Li4AsI (I4/mmm)

Li4AsI was modelled from Na4BiBr (I4/mmm; itself a randomly generated crystal) by replacing Br by I, then replacing Bi by As, then replacing Na by Li.

How was it computed?
PBE: plane-wave DFT (VASP), gave the structure
PET-OMAD-S: machine-learned potential, relaxed for itself

Computing times, on virtual CPUs of a shared server
Method | k-points | One run
PBE (VASP) | 8×8×8 | 2.2 min on 1 CPU
PET-OMAD-S | n/a | under 1 s on 1 CPU
One run is the wall time to compute the 6-atom cell from scratch, at fixed geometry with those k-points, plus any analysis of its bands, orbitals and charges, which differs between methods.

A machine-learned potential finds that this structure, once disturbed, distorts and gains at least 254 meV per atom. The density of states is a broadened average over interpolated bands, and can be 20% or more from the value at the Fermi level itself. The formation energy's elemental references include the I2 molecule.

What does the calculation predict?
Property | Method and value
Formation energy (eV/atom) | PBE gives −0.583, PET-OMAD-S gives −0.582
Volume per atom (Å³) | PBE gives 22.67, PET-OMAD-S gives 21.92
Bulk modulus (GPa) | PET-OMAD-S gives 24
Density of states at E_F (states/eV per atom) | PBE gives 0.10
Highest phonon at Γ (cm⁻¹) | PET-OMAD-S gives 339

It has no band gap in PBE, and the states at the Fermi level are mainly As p and I p.

What is known of its stability?
At 0 K, local-orbital LDA in the program SIESTA finds it unstable, with imaginary vibration at the zone centre (down to 61i cm⁻¹).

Where are the atoms?
The crystal is tetragonal, I4/mmm (No. 139), with a = 6.046 Å, c = 7.443 Å. Its sites are Li 8f (1/4, 1/4, 1/4); I 2a (0, 0, 0); As 2b (0, 0, 1/2).